Relaxed structures: Si0.09375Ge0.90625/Si0.375Ge0.625 on Ge(001)

Each layer is strained to the substrate's lattice, and an alloy is one quasirandom cell.

A superlattice of the two layers (Ge70Si26), relaxed in r2SCAN:
96
Lattice="7.9903 0 0 0 7.9903 0 0 0 33.3232" pbc="T T T"
Si 0.02 0.003 0.719
Ge 4.007 4.018 0.663
Ge 7.977 3.99 0.682
Ge 3.972 7.965 0.703
Si 1.973 0.002 2.064
Ge 6.016 0.017 2.09
Ge 2 3.993 2.069
Ge 5.988 3.978 2.109
Ge 1.997 1.969 3.458
Si 5.99 1.993 3.476
Ge 1.99 6.021 3.457
Ge 5.995 5.997 3.498
Ge 4.018 1.99 4.863
Ge 7.963 1.995 4.86
Ge 0.006 5.995 4.896
Ge 3.985 6 4.888
Ge 3.997 0.005 6.299
Ge 7.985 0.008 6.297
Ge 3.993 3.99 6.295
Ge 7.989 3.988 6.293
Ge 1.996 0.007 7.708
Ge 5.992 0.001 7.715
Ge 1.991 3.99 7.714
Ge 5.996 3.995 7.721
Ge 1.992 1.995 9.129
Ge 5.997 1.99 9.137
Ge 1.992 5.997 9.128
Ge 5.997 6.001 9.137
Ge 3.989 1.994 10.537
Ge 3.994 5.997 10.544
Ge 0.006 1.967 10.561
Ge 0.001 6.024 10.567
Ge 3.997 3.991 11.95
Ge 7.989 3.991 11.948
Si 0.022 0.005 11.963
Ge 3.97 0.006 11.966
Si 1.968 0.001 13.32
Ge 6.022 0.031 13.34
Ge 1.995 3.997 13.357
Ge 5.995 3.964 13.369
Ge 1.988 1.958 14.724
Si 6 1.989 14.748
Ge 1.991 6.035 14.731
Ge 5.998 6.001 14.733
Ge 4.016 1.98 16.124
Ge 7.967 1.987 16.147
Ge 4.002 6.011 16.146
Ge 7.983 6.005 16.159
Si 4.026 0.004 17.521
Si 0.001 3.998 17.491
Si 3.996 3.992 17.47
Si 7.962 7.988 17.531
Ge 2.005 4.022 18.838
Ge 5.988 3.975 18.84
Si 5.99 0.019 18.862
Ge 2.002 7.965 18.86
Ge 1.997 2.006 20.236
Si 5.993 1.976 20.204
Si 2.024 5.985 20.249
Ge 5.967 6.015 20.238
Ge 4.031 2 21.595
Ge 7.955 2.001 21.607
Ge 0.028 5.988 21.615
Si 3.971 5.989 21.603
Ge 0.007 0.003 23.023
Ge 4.022 4.019 22.999
Ge 7.966 3.991 23.043
Ge 3.99 7.966 22.98
Ge 2.014 0.029 24.431
Ge 2.014 3.968 24.428
Si 5.98 4.003 24.401
Ge 5.979 7.98 24.402
Si 2.032 1.997 25.818
Ge 5.961 2.027 25.784
Ge 2.026 5.994 25.826
Ge 5.963 5.962 25.792
Ge 0.024 2.001 27.174
Si 3.975 2.003 27.175
Si 4.009 5.988 27.197
Ge 7.976 5.99 27.198
Si 4.023 0.004 28.494
Si 7.965 0.001 28.543
Si 0.003 3.995 28.541
Si 3.994 3.992 28.5
Si 5.982 0.027 29.855
Ge 2.006 4.029 29.883
Ge 5.986 3.965 29.881
Ge 2.012 7.957 29.858
Ge 1.999 1.988 31.244
Si 5.991 1.957 31.231
Ge 5.965 6.032 31.245
Si 2.025 6.002 31.276
Ge 4.023 1.982 32.614
Ge 7.963 1.956 32.628
Ge 0.02 6.032 32.635
Si 3.978 6.005 32.62
